Relaxed structures from a DFT study of N on O's site next to a vacancy of Zn in ZnO (P63mc)

They can include metastable forms and reference structures, such as a clean host or a free molecule. Learned potentials proposed many of the starting structures, and made any amorphous part.

A periodic cell (NO149Zn149, charge +1, net moment 2 μB), relaxed in HSE06:
299
Lattice="16.2469 0 0 -8.1234 14.0702 0 0 0 15.663" pbc="T T T"
Zn 6.485 1.881 0.003
Zn -0.001 7.49 0.015
Zn 3.247 7.485 0.015
Zn 6.5 7.492 0.005
Zn -4.877 10.32 -0.001
Zn -1.636 10.314 0.024
Zn 1.617 10.317 0.048
Zn 4.887 10.308 0.029
Zn 8.13 10.319 0.001
Zn -3.266 13.14 0.012
Zn -0.01 13.134 0.038
Zn 6.509 13.137 0.005
O 0.009 1.881 1.972
O 3.248 1.876 1.979
O 6.485 1.88 1.984
O 9.733 1.892 1.974
O 13.013 1.891 1.964
O -1.619 4.696 1.972
O 1.625 4.689 1.98
O 4.87 4.687 1.98
O 8.117 4.693 1.973
O 11.373 4.697 1.964
O -3.249 7.505 1.98
O 0 7.499 1.996
O 3.248 7.49 1.995
O 6.499 7.496 1.987
O 9.749 7.505 1.976
O -4.874 10.32 1.983
O -1.631 10.316 2.004
O 1.621 10.314 2.038
O 4.88 10.302 2.013
O 8.13 10.317 1.984
O -6.494 13.135 1.98
O -3.257 13.136 1.993
O -0.008 13.132 2.029
O 3.243 13.127 1.968
O 6.513 13.138 1.992
Zn 11.376 0.953 2.529
Zn 1.624 0.94 2.604
Zn 4.867 0.942 2.613
Zn 8.118 0.959 2.593
Zn 14.627 0.951 2.586
Zn 3.247 3.749 2.603
Zn -0.002 3.753 2.599
Zn 6.499 3.757 2.603
Zn 9.75 3.766 2.59
Zn 12.997 3.763 2.587
Zn -1.631 6.562 2.608
Zn 1.621 6.555 2.615
Zn 4.879 6.557 2.609
Zn 8.13 6.563 2.602
Zn 11.372 6.565 2.6
Zn -3.26 9.373 2.612
Zn -0.015 9.368 2.616
Zn 3.256 9.362 2.604
Zn 6.516 9.369 2.606
Zn 9.752 9.375 2.605
Zn -4.88 12.193 2.612
Zn -1.643 12.192 2.612
Zn 1.631 12.203 2.61
Zn 4.878 12.199 2.562
Zn 8.133 12.192 2.6
O 11.376 0.975 4.524
O 1.624 0.938 4.592
O 4.871 0.939 4.6
O 14.628 0.948 4.573
O 8.115 0.956 4.583
O 3.247 3.75 4.591
O -0.001 3.755 4.586
O 6.499 3.757 4.589
O 9.751 3.767 4.573
O 12.998 3.769 4.57
O -1.628 6.567 4.594
O 1.622 6.562 4.602
O 4.879 6.56 4.596
O 8.13 6.564 4.587
O 11.374 6.568 4.585
O -3.253 9.378 4.599
O -0.014 9.369 4.609
O 3.257 9.36 4.599
O 6.516 9.369 4.594
O 9.753 9.377 4.591
O -4.877 12.192 4.6
O -1.644 12.189 4.605
O 4.898 12.187 4.575
O 8.138 12.188 4.588
O 1.621 12.196 4.657
Zn 3.296 13.191 5.084
Zn 0 1.882 5.209
Zn 3.244 1.877 5.217
Zn 6.49 1.889 5.214
Zn 9.756 1.894 5.182
Zn 13.001 1.896 5.181
Zn -1.629 4.687 5.21
Zn 1.622 4.681 5.215
Zn 4.873 4.682 5.21
Zn 8.13 4.689 5.209
Zn 11.374 4.692 5.211
Zn -3.255 7.499 5.215
Zn -0.007 7.486 5.222
Zn 3.254 7.478 5.216
Zn 6.509 7.491 5.21
Zn 9.752 7.5 5.211
Zn -4.877 10.315 5.217
Zn -1.639 10.312 5.22
Zn 1.625 10.269 5.157
Zn 4.89 10.3 5.165
Zn 8.136 10.315 5.211
Zn -6.497 13.137 5.215
Zn -3.267 13.139 5.222
Zn -0.049 13.168 5.155
Zn 6.528 13.15 5.167
O 3.285 13.172 7.102
O 0.001 1.878 7.196
O 3.246 1.872 7.205
O 6.493 1.875 7.203
O 9.738 1.878 7.154
O 13.011 1.885 7.152
O -1.624 4.692 7.194
O 1.624 4.688 7.203
O 4.87 4.683 7.197
O 8.127 4.686 7.193
O 11.373 4.687 7.195
O -3.25 7.508 7.202
O 0.003 7.51 7.213
O 3.251 7.495 7.207
O 6.502 7.497 7.198
O 9.752 7.505 7.197
O -4.871 10.317 7.205
O -1.618 10.323 7.214
O 1.64 10.319 7.207
O 4.879 10.306 7.175
O 8.126 10.321 7.202
O -6.503 13.133 7.205
O -3.25 13.132 7.214
O -0.004 13.141 7.201
O 6.515 13.144 7.175
Zn 1.658 12.225 7.309
Zn 4.892 12.198 7.602
Zn 1.618 0.941 7.824
Zn 4.87 0.943 7.826
Zn 8.136 0.971 7.806
Zn 11.378 0.972 7.849
Zn 14.61 0.96 7.809
Zn 3.246 3.748 7.823
Zn 9.755 3.74 7.829
Zn 12.994 3.742 7.828
Zn -0.008 3.752 7.819
Zn 6.504 3.759 7.811
Zn -1.633 6.558 7.816
Zn 1.622 6.555 7.822
Zn 4.885 6.552 7.813
Zn 8.135 6.556 7.816
Zn 11.373 6.557 7.822
Zn -3.253 9.375 7.828
Zn -0.004 9.379 7.813
Zn 3.269 9.361 7.8
Zn 6.515 9.366 7.804
Zn 9.752 9.374 7.822
Zn -4.883 12.19 7.817
Zn -1.633 12.194 7.814
Zn 8.126 12.194 7.819
O 11.363 1.121 9.732
O 1.612 0.931 9.811
O 4.875 0.932 9.819
O 14.611 0.941 9.797
O 8.106 0.968 9.799
O 3.245 3.748 9.811
O -0.001 3.754 9.806
O 6.493 3.773 9.799
O 9.726 3.778 9.807
O 13.015 3.782 9.804
O -1.632 6.575 9.803
O 1.616 6.566 9.815
O 4.894 6.552 9.804
O 8.134 6.57 9.801
O 11.373 6.572 9.806
O 3.273 9.322 9.802
O -3.238 9.39 9.816
O 0.012 9.397 9.813
O 6.515 9.359 9.797
O 9.745 9.384 9.809
N 4.719 12.129 9.767
O -4.908 12.186 9.806
O -1.631 12.193 9.814
O 8.062 12.195 9.811
O 3.55 12.385 10.024
Zn -0.013 1.885 10.432
Zn 3.234 1.871 10.435
Zn 6.468 1.935 10.437
Zn 9.79 1.877 10.447
Zn 12.951 1.873 10.433
Zn -1.628 4.692 10.436
Zn 1.617 4.675 10.438
Zn 4.868 4.678 10.44
Zn 8.127 4.698 10.438
Zn 11.371 4.679 10.417
Zn 3.271 7.407 10.448
Zn -3.26 7.502 10.435
Zn -0.028 7.465 10.44
Zn 6.524 7.473 10.44
Zn 9.755 7.502 10.434
Zn -4.878 10.308 10.438
Zn 8.131 10.317 10.443
Zn -6.533 13.129 10.432
Zn -3.32 13.13 10.437
Zn 4.909 10.126 10.523
Zn -1.633 10.314 10.466
Zn 6.516 13.201 10.48
Zn 1.66 9.921 10.601
Zn -0.352 13.365 10.596
O -0.007 1.871 12.415
O 3.246 1.871 12.417
O 6.5 1.866 12.418
O 9.732 1.888 12.434
O 13.003 1.891 12.424
O -1.615 4.704 12.419
O 1.624 4.693 12.42
O 4.868 4.689 12.421
O 8.111 4.696 12.421
O 11.372 4.699 12.409
O -3.246 7.511 12.419
O 0.005 7.522 12.418
O 3.246 7.516 12.425
O 6.494 7.505 12.42
O 9.746 7.509 12.418
O -4.873 10.321 12.42
O -1.622 10.32 12.439
O 4.88 10.296 12.45
O 8.121 10.316 12.422
O -6.509 13.127 12.413
O -3.248 13.126 12.416
O -0.023 13.126 12.448
O 6.489 13.119 12.423
O 1.62 10.305 12.455
O 3.244 13.125 12.75
Zn 1.616 0.936 13.043
Zn 4.869 0.938 13.049
Zn 11.374 0.929 13.026
Zn -0.005 3.748 13.044
Zn 3.244 3.747 13.048
Zn 6.497 3.752 13.05
Zn 9.75 3.763 13.037
Zn 12.997 3.76 13.033
Zn 8.127 6.566 13.049
Zn 11.372 6.566 13.039
Zn 9.751 9.378 13.05
Zn 14.605 0.944 13.051
Zn 8.138 0.969 13.095
Zn -1.627 6.569 13.051
Zn 1.62 6.561 13.056
Zn 4.877 6.56 13.056
Zn -3.261 9.376 13.058
Zn -0.029 9.371 13.11
Zn 3.268 9.371 13.126
Zn 6.522 9.367 13.082
Zn -4.886 12.195 13.05
Zn -1.656 12.178 13.107
Zn 1.637 12.21 13.079
Zn 4.854 12.198 13.084
Zn 8.119 12.19 13.058
O 1.626 0.937 15.025
O 4.868 0.936 15.03
O 14.629 0.937 15.031
O 0.002 3.754 15.026
O 3.247 3.751 15.031
O 6.493 3.751 15.03
O 9.741 3.768 15.023
O 13.003 3.769 15.02
O -1.622 6.574 15.031
O 1.623 6.565 15.035
O 4.871 6.564 15.035
O 8.122 6.57 15.03
O 11.374 6.574 15.024
O -3.25 9.383 15.038
O 9.75 9.382 15.031
O -4.876 12.195 15.031
O 8.13 12.192 15.035
O 8.111 0.934 15.061
O 11.37 0.974 15.068
O -0.005 9.375 15.072
O 3.244 9.374 15.083
O 6.505 9.369 15.053
O -1.638 12.193 15.07
O 1.579 12.169 15.089
O 4.905 12.168 15.094
Zn 13.002 1.891 15.638
Zn -1.623 4.693 15.65
Zn 11.373 4.694 15.641
Zn 3.244 13.138 15.577
Zn 0.003 1.878 15.651
Zn 3.244 1.876 15.657
Zn 9.748 1.894 15.651
Zn 1.623 4.685 15.659
Zn 4.87 4.685 15.659
Zn 8.12 4.693 15.652
Zn -3.252 7.502 15.658
Zn 9.749 7.504 15.654
Zn -6.498 13.136 15.659

A periodic cell (NO149Zn149, charge -2, net moment 1 μB), relaxed in HSE06:
299
Lattice="16.2469 0 0 -8.1234 14.0702 0 0 0 15.663" pbc="T T T"
Zn -0.017 1.829 0.015
Zn 3.265 1.829 0.015
Zn 6.515 1.88 0.008
Zn 9.748 1.884 0.009
Zn 12.98 1.88 0.008
Zn -1.633 4.689 0.004
Zn 4.881 4.689 0.004
Zn 8.128 4.695 0.008
Zn 11.367 4.695 0.008
Zn -3.252 7.5 0.004
Zn 6.5 7.5 0.004
Zn 9.748 7.516 0.001
Zn 0.006 13.136 0.004
Zn 3.242 13.136 0.004
O -0.038 1.9 2.016
O 3.286 1.9 2.016
O 6.515 1.885 1.998
O 9.748 1.884 1.997
O 12.98 1.885 1.998
O -1.638 4.702 1.995
O 1.624 4.694 1.986
O 4.886 4.702 1.995
O 8.128 4.694 1.996
O 11.368 4.694 1.996
O -3.25 7.498 1.994
O 0 7.503 1.989
O 3.248 7.503 1.989
O 6.498 7.498 1.994
O 9.748 7.502 1.991
O -4.867 10.303 1.982
O -1.619 10.315 1.982
O 1.624 10.317 1.99
O 4.867 10.315 1.982
O 8.115 10.303 1.982
O -3.22 13.139 1.985
O 0.012 13.137 1.995
O 3.237 13.137 1.995
O 6.468 13.139 1.985
O -6.499 13.15 2.356
Zn -4.878 12.205 2.55
Zn 8.126 12.205 2.55
Zn 4.881 0.931 2.61
Zn 8.127 0.937 2.617
Zn 11.368 0.937 2.617
Zn 14.614 0.931 2.61
Zn 1.624 0.957 2.559
Zn -0.006 3.762 2.607
Zn 3.254 3.762 2.607
Zn 6.5 3.755 2.615
Zn 9.748 3.756 2.62
Zn 12.995 3.755 2.615
Zn -1.626 6.571 2.614
Zn 1.624 6.563 2.605
Zn 4.874 6.571 2.614
Zn 8.125 6.573 2.613
Zn 11.37 6.573 2.613
Zn -3.251 9.385 2.597
Zn -0.002 9.38 2.605
Zn 3.25 9.38 2.605
Zn 6.5 9.385 2.597
Zn 9.748 9.398 2.594
Zn -1.621 12.192 2.599
Zn 1.624 12.19 2.615
Zn 4.87 12.192 2.599
O 4.891 0.944 4.603
O 8.13 0.94 4.605
O 11.365 0.94 4.605
O 14.604 0.944 4.603
O 1.624 1.001 4.612
O -0.009 3.776 4.599
O 3.257 3.776 4.599
O 6.504 3.759 4.604
O 9.748 3.754 4.609
O 12.991 3.759 4.604
O -1.624 6.571 4.603
O 1.624 6.573 4.596
O 4.872 6.571 4.603
O 8.123 6.564 4.603
O 11.373 6.564 4.603
O -3.238 9.368 4.59
O 0.004 9.378 4.597
O 3.245 9.378 4.597
O 6.486 9.368 4.59
O 9.748 9.371 4.59
O -4.825 12.169 4.603
O -1.604 12.19 4.592
O 1.624 12.19 4.604
O 4.853 12.19 4.592
O 8.074 12.169 4.603
Zn -6.499 13.137 5.031
Zn -0.007 1.886 5.199
Zn 3.255 1.886 5.199
Zn 6.504 1.88 5.222
Zn 9.748 1.879 5.232
Zn 12.991 1.88 5.222
Zn -1.63 4.696 5.225
Zn 1.624 4.692 5.215
Zn 4.879 4.696 5.225
Zn 8.124 4.694 5.231
Zn 11.371 4.694 5.231
Zn -3.25 7.505 5.222
Zn 0.001 7.505 5.224
Zn 3.247 7.505 5.224
Zn 6.498 7.505 5.222
Zn 9.748 7.508 5.218
Zn -4.871 10.316 5.198
Zn -1.626 10.318 5.212
Zn 1.624 10.316 5.223
Zn 4.874 10.318 5.212
Zn 8.119 10.316 5.198
Zn -3.241 13.129 5.202
Zn 0.003 13.132 5.224
Zn 3.246 13.132 5.224
Zn 6.489 13.129 5.202
O -6.499 13.131 7.103
O -0.013 1.887 7.192
O 3.261 1.888 7.192
O 6.51 1.883 7.207
O 9.748 1.879 7.218
O 12.985 1.883 7.207
O -1.631 4.696 7.211
O 1.624 4.697 7.202
O 4.879 4.696 7.211
O 8.125 4.692 7.217
O 11.371 4.692 7.217
O -3.248 7.501 7.209
O 0 7.504 7.212
O 3.248 7.504 7.212
O 6.497 7.501 7.209
O 9.748 7.496 7.204
O -4.871 10.303 7.19
O -1.62 10.315 7.201
O 1.624 10.316 7.212
O 4.868 10.315 7.201
O 8.119 10.303 7.19
O -3.234 13.135 7.192
O 0.004 13.133 7.211
O 3.244 13.133 7.211
O 6.482 13.135 7.192
Zn 1.624 0.92 7.752
Zn 4.876 0.938 7.809
Zn 8.122 0.936 7.84
Zn 11.373 0.936 7.84
Zn 14.619 0.938 7.809
Zn 0.001 3.753 7.823
Zn 3.247 3.753 7.823
Zn 6.497 3.753 7.84
Zn 9.748 3.754 7.843
Zn 12.998 3.753 7.84
Zn -1.625 6.568 7.841
Zn 1.624 6.564 7.841
Zn 4.873 6.568 7.841
Zn 8.123 6.57 7.838
Zn 11.373 6.57 7.838
Zn -3.25 9.384 7.826
Zn -0.002 9.38 7.838
Zn 3.25 9.38 7.838
Zn 6.498 9.384 7.826
Zn 9.748 9.382 7.813
Zn -4.89 12.204 7.756
Zn -1.627 12.192 7.827
Zn 1.624 12.193 7.839
Zn 4.875 12.192 7.827
Zn 8.138 12.204 7.756
O 1.624 0.934 9.743
O -4.87 12.191 9.747
O 8.118 12.191 9.747
O 4.882 0.938 9.787
O 8.124 0.937 9.823
O 11.371 0.937 9.823
O 14.613 0.938 9.787
O 0.001 3.759 9.803
O 3.247 3.759 9.803
O 6.498 3.753 9.824
O 9.748 3.753 9.827
O 12.997 3.753 9.824
O -1.625 6.565 9.825
O 1.624 6.564 9.825
O 4.873 6.565 9.825
O 8.122 6.567 9.822
O 11.373 6.567 9.822
O -3.244 9.378 9.807
O 0 9.378 9.823
O 3.248 9.378 9.823
O 6.492 9.378 9.807
O 9.748 9.376 9.793
O -1.62 12.189 9.808
O 1.624 12.192 9.823
O 4.868 12.189 9.808
Zn 0.008 1.864 10.404
Zn 3.24 1.863 10.404
Zn 6.489 1.87 10.448
Zn 13.006 1.87 10.448
Zn 9.748 7.515 10.447
Zn -4.878 10.332 10.418
Zn 8.126 10.332 10.418
Zn -6.499 13.126 10.378
Zn -3.264 13.129 10.418
Zn 6.512 13.129 10.418
Zn 9.748 1.874 10.452
Zn -1.618 4.684 10.452
Zn 1.624 4.679 10.454
Zn 4.866 4.684 10.452
Zn 8.12 4.692 10.452
Zn 11.375 4.692 10.452
Zn -3.25 7.511 10.451
Zn 0 7.502 10.454
Zn 3.248 7.502 10.454
Zn 6.498 7.511 10.451
Zn -1.63 10.32 10.451
Zn 1.624 10.317 10.452
Zn 4.879 10.32 10.451
Zn -0.007 13.129 10.451
Zn 3.255 13.129 10.451
O -6.499 13.108 12.334
O -0.012 1.869 12.364
O 3.261 1.869 12.364
O 6.501 1.877 12.428
O 9.748 1.876 12.434
O 12.994 1.877 12.428
O -1.621 4.685 12.433
O 1.624 4.677 12.435
O 4.869 4.685 12.433
O 8.122 4.691 12.435
O 11.373 4.691 12.435
O -3.247 7.505 12.431
O 0.003 7.501 12.437
O 3.246 7.501 12.437
O 6.496 7.505 12.431
O 9.748 7.501 12.427
O -4.879 10.308 12.384
O -1.628 10.319 12.431
O 1.624 10.314 12.435
O 4.876 10.319 12.431
O 8.127 10.308 12.384
O -3.245 13.142 12.384
O -0.001 13.13 12.43
O 3.249 13.13 12.43
O 6.493 13.142 12.384
Zn 9.748 9.399 13.046
Zn 1.624 0.866 13.059
Zn 4.853 0.931 13.052
Zn 8.117 0.934 13.058
Zn 11.378 0.934 13.058
Zn 14.642 0.931 13.052
Zn 0.004 3.706 13.065
Zn 3.244 3.706 13.065
Zn 6.493 3.748 13.059
Zn 13.002 3.748 13.059
Zn 9.748 3.752 13.058
Zn 1.624 6.548 13.064
Zn -1.626 6.561 13.06
Zn 4.874 6.561 13.059
Zn 8.122 6.573 13.058
Zn 11.373 6.573 13.058
Zn -3.272 9.398 13.065
Zn -0.008 9.382 13.063
Zn 3.256 9.382 13.063
Zn 6.52 9.398 13.065
Zn -4.901 12.209 13.08
Zn -1.654 12.204 13.064
Zn 1.624 12.195 13.059
Zn 4.902 12.204 13.064
Zn 8.149 12.208 13.08
N 1.624 1.193 14.942
O 4.928 0.95 15.034
O 8.139 0.943 15.042
O 11.356 0.943 15.042
O 14.567 0.95 15.034
O -0.029 3.768 15.044
O 3.278 3.768 15.044
O 6.513 3.759 15.044
O 9.748 3.756 15.044
O 12.982 3.759 15.044
O -1.627 6.563 15.043
O 1.624 6.553 15.048
O 4.875 6.563 15.043
O 8.127 6.561 15.043
O 11.368 6.561 15.043
O -3.237 9.346 15.04
O 6.486 9.346 15.04
O 0.001 9.374 15.046
O 3.248 9.374 15.046
O 9.748 9.363 15.028
O -4.687 12.098 14.955
O 7.935 12.098 14.955
O -1.581 12.196 15.039
O 1.624 12.19 15.042
O 4.829 12.196 15.039
Zn -1.644 10.328 15.647
Zn 4.893 10.328 15.647
Zn -4.89 10.358 15.645
Zn 8.139 10.358 15.645
Zn -3.272 13.131 15.647
Zn 6.521 13.131 15.647
Zn 1.624 4.65 15.651
Zn 0 7.497 15.661
Zn 3.249 7.497 15.661
Zn 1.624 10.317 15.661

A periodic cell (NO149Zn149, charge +1, net moment 2 μB), relaxed in DD-r2SCAN (23.1% exact exchange):
299
Lattice="16.1289 0 0 -8.0644 13.968 0 0 0 15.5288" pbc="T T T"
Zn 6.438 1.868 0.005
Zn 0.001 7.438 0.017
Zn 3.224 7.431 0.018
Zn 6.454 7.438 0.008
Zn -4.84 10.246 0
Zn -1.622 10.24 0.027
Zn 4.852 10.233 0.033
Zn 8.071 10.245 0.003
Zn -3.242 13.046 0.014
Zn -0.009 13.039 0.043
Zn 6.463 13.043 0.007
Zn 1.607 10.243 0.055
O 12.92 1.879 1.947
O 11.291 4.664 1.948
O 0.011 1.869 1.958
O 3.225 1.862 1.965
O 6.438 1.867 1.971
O 9.662 1.879 1.958
O -1.606 4.664 1.957
O 1.615 4.656 1.965
O 4.836 4.654 1.966
O 8.058 4.66 1.958
O 0.002 7.446 1.984
O 3.225 7.436 1.983
O 6.453 7.442 1.974
O -3.224 7.452 1.966
O 9.679 7.451 1.962
O -4.838 10.246 1.969
O -1.618 10.242 1.993
O 1.61 10.24 2.03
O 4.846 10.228 2.003
O 8.072 10.242 1.971
O -6.446 13.04 1.966
O -3.233 13.041 1.981
O -0.007 13.037 2.02
O 3.219 13.031 1.954
O 6.467 13.043 1.979
Zn 11.294 0.949 2.503
Zn 4.844 12.111 2.543
Zn 1.613 0.933 2.583
Zn 4.832 0.936 2.593
Zn 14.522 0.946 2.564
Zn 8.06 0.953 2.573
Zn -0.002 3.727 2.578
Zn 3.224 3.722 2.582
Zn 6.452 3.73 2.582
Zn 9.68 3.74 2.568
Zn 12.904 3.737 2.563
Zn -1.619 6.515 2.588
Zn 1.61 6.508 2.596
Zn 4.844 6.509 2.589
Zn 8.072 6.516 2.581
Zn 11.291 6.517 2.578
Zn -3.236 9.306 2.592
Zn -0.014 9.301 2.599
Zn 3.233 9.294 2.587
Zn 6.471 9.301 2.587
Zn 9.683 9.308 2.584
Zn -4.844 12.104 2.592
Zn -1.631 12.104 2.594
Zn 1.62 12.116 2.597
Zn 8.075 12.104 2.58
O 14.522 0.942 4.536
O 8.057 0.95 4.549
O 11.295 0.97 4.483
O 0 3.728 4.55
O 9.681 3.741 4.535
O 12.904 3.743 4.531
O 11.292 6.52 4.548
O 4.864 12.098 4.54
O 1.613 0.932 4.556
O 4.836 0.932 4.565
O 3.224 3.723 4.554
O 6.453 3.73 4.553
O -1.615 6.52 4.559
O 1.611 6.515 4.567
O 4.845 6.512 4.56
O 8.072 6.516 4.551
O -3.229 9.31 4.563
O -0.013 9.302 4.577
O 3.234 9.292 4.567
O 6.47 9.3 4.56
O 9.683 9.309 4.555
O -4.842 12.103 4.564
O -1.632 12.1 4.572
O 1.609 12.107 4.627
O 8.079 12.1 4.553
Zn 3.273 13.098 5.04
Zn 9.687 1.881 5.137
Zn 12.906 1.883 5.136
Zn 1.615 10.195 5.12
Zn 4.856 10.226 5.124
Zn -0.048 13.073 5.117
Zn 6.481 13.056 5.126
Zn 0.001 1.869 5.165
Zn 3.221 1.864 5.174
Zn 6.444 1.876 5.171
Zn 1.611 4.647 5.172
Zn 4.838 4.648 5.167
Zn -1.617 4.653 5.166
Zn 8.072 4.655 5.166
Zn 11.293 4.658 5.167
Zn -3.231 7.444 5.172
Zn -0.007 7.431 5.18
Zn 3.232 7.423 5.174
Zn 6.463 7.436 5.167
Zn 9.683 7.446 5.167
Zn -4.841 10.24 5.174
Zn -1.627 10.237 5.178
Zn 8.078 10.241 5.169
Zn -6.45 13.043 5.173
Zn -3.244 13.044 5.18
O 3.263 13.079 7.041
O 0.001 1.865 7.137
O 3.223 1.859 7.148
O 6.447 1.861 7.145
O 9.672 1.863 7.096
O 12.915 1.871 7.093
O 4.835 4.648 7.139
O -1.613 4.658 7.135
O 1.612 4.653 7.144
O 8.07 4.651 7.134
O 11.292 4.653 7.136
O 3.228 7.438 7.149
O 6.457 7.442 7.14
O -3.226 7.453 7.143
O 9.682 7.451 7.138
O -4.835 10.242 7.147
O 4.845 10.233 7.119
O 8.068 10.247 7.144
O -6.456 13.038 7.148
O -0.004 13.046 7.147
O 6.467 13.05 7.118
O 0.004 7.456 7.156
O -1.606 10.247 7.156
O 1.63 10.245 7.153
O -3.228 13.037 7.157
Zn 1.649 12.138 7.26
Zn 4.855 12.112 7.54
Zn 8.079 0.965 7.741
Zn 14.504 0.955 7.743
Zn 6.458 3.732 7.745
Zn 4.851 6.504 7.748
Zn 8.078 6.507 7.75
Zn -0.003 9.311 7.748
Zn 3.248 9.291 7.735
Zn 6.469 9.298 7.738
Zn -1.622 12.105 7.749
Zn 1.606 0.935 7.758
Zn 4.836 0.937 7.761
Zn 11.298 0.961 7.785
Zn -0.007 3.725 7.753
Zn 3.224 3.721 7.758
Zn 9.686 3.71 7.763
Zn 12.901 3.714 7.762
Zn -1.621 6.511 7.75
Zn 1.611 6.507 7.757
Zn 11.291 6.509 7.756
Zn -3.229 9.307 7.762
Zn 9.682 9.306 7.756
Zn -4.848 12.102 7.752
Zn 8.066 12.106 7.755
O 1.599 0.924 9.73
O 4.841 0.924 9.738
O 14.504 0.934 9.714
O 8.049 0.963 9.717
O 11.283 1.095 9.66
O -0.001 3.727 9.724
O 3.222 3.72 9.731
O 6.447 3.746 9.718
O 9.657 3.746 9.726
O 12.921 3.751 9.724
O -1.619 6.529 9.722
O 1.603 6.52 9.735
O 4.86 6.504 9.723
O 8.077 6.522 9.719
O 11.291 6.523 9.725
O 3.253 9.25 9.719
O -3.215 9.322 9.735
O 0.015 9.334 9.732
O 6.468 9.293 9.715
O 9.674 9.317 9.728
N 4.663 12.047 9.69
O -4.876 12.097 9.726
O -1.62 12.104 9.733
O 7.992 12.108 9.731
O 3.48 12.249 9.923
Zn -0.014 1.87 10.343
Zn 3.211 1.856 10.345
Zn 6.423 1.92 10.348
Zn 12.859 1.858 10.348
Zn 1.606 4.642 10.349
Zn 11.289 4.643 10.329
Zn -1.615 4.659 10.347
Zn 8.069 4.663 10.349
Zn -3.236 7.448 10.347
Zn 9.685 7.448 10.345
Zn -6.493 13.031 10.342
Zn -3.296 13.032 10.347
Zn 9.72 1.859 10.36
Zn 4.834 4.644 10.351
Zn -0.027 7.417 10.35
Zn 3.247 7.354 10.36
Zn 6.479 7.42 10.35
Zn 4.872 10.053 10.436
Zn -4.842 10.234 10.35
Zn -1.62 10.239 10.377
Zn 8.072 10.243 10.354
Zn 6.451 13.104 10.39
Zn 1.654 9.867 10.504
Zn -0.341 13.263 10.504
O -0.006 1.858 12.311
O 3.224 1.857 12.314
O 6.455 1.851 12.314
O 9.661 1.876 12.332
O 12.912 1.881 12.323
O -1.601 4.673 12.315
O 1.614 4.661 12.316
O 4.834 4.656 12.318
O 8.052 4.663 12.318
O 11.29 4.666 12.305
O -3.221 7.458 12.315
O 0.008 7.471 12.314
O 3.223 7.465 12.322
O 6.447 7.452 12.316
O 9.675 7.456 12.314
O -4.837 10.247 12.317
O -1.609 10.247 12.336
O 4.846 10.222 12.348
O 8.063 10.242 12.318
O -6.462 13.032 12.308
O -3.222 13.03 12.311
O -0.022 13.03 12.346
O 6.441 13.024 12.319
O 1.61 10.234 12.351
O 3.222 13.03 12.632
Zn 1.605 0.929 12.931
Zn 4.835 0.93 12.938
Zn 11.293 0.924 12.91
Zn 14.5 0.936 12.94
Zn -0.003 3.721 12.932
Zn 3.221 3.72 12.937
Zn 6.451 3.724 12.938
Zn 9.68 3.738 12.925
Zn 12.905 3.737 12.922
Zn -1.612 6.525 12.939
Zn 1.609 6.516 12.945
Zn 4.841 6.514 12.945
Zn 8.068 6.52 12.937
Zn 11.291 6.521 12.927
Zn -3.235 9.309 12.947
Zn 9.681 9.312 12.939
Zn -4.85 12.108 12.939
Zn 8.059 12.102 12.947
Zn 8.08 0.959 12.986
Zn -0.025 9.308 13
Zn 3.243 9.307 13.017
Zn 6.476 9.3 12.973
Zn -1.642 12.09 12.999
Zn 1.625 12.122 12.971
Zn 4.82 12.109 12.974
O 1.615 0.93 14.899
O 4.834 0.93 14.904
O 8.052 0.927 14.938
O 14.525 0.93 14.905
O 11.289 0.967 14.938
O 0.003 3.727 14.9
O 3.224 3.724 14.904
O 6.446 3.724 14.904
O 9.671 3.742 14.896
O 12.91 3.745 14.893
O -1.608 6.529 14.905
O 1.612 6.519 14.909
O 4.836 6.518 14.91
O 8.063 6.523 14.904
O 11.292 6.528 14.897
O -3.225 9.317 14.913
O -0.002 9.309 14.949
O 6.458 9.302 14.929
O 9.68 9.315 14.906
O -4.839 12.107 14.904
O -1.625 12.106 14.947
O 8.072 12.104 14.91
O 3.221 9.308 14.96
O 1.569 12.082 14.965
O 4.869 12.08 14.969
Zn 3.221 13.044 15.447
Zn 0.004 1.866 15.517
Zn 3.221 1.863 15.524
Zn 9.677 1.882 15.514
Zn 12.91 1.879 15.501
Zn -1.609 4.662 15.516
Zn 1.612 4.652 15.525
Zn 4.836 4.652 15.526
Zn 8.061 4.66 15.518
Zn 11.291 4.661 15.507
Zn -3.227 7.449 15.525
Zn 9.679 7.45 15.52
Zn -6.45 13.041 15.526
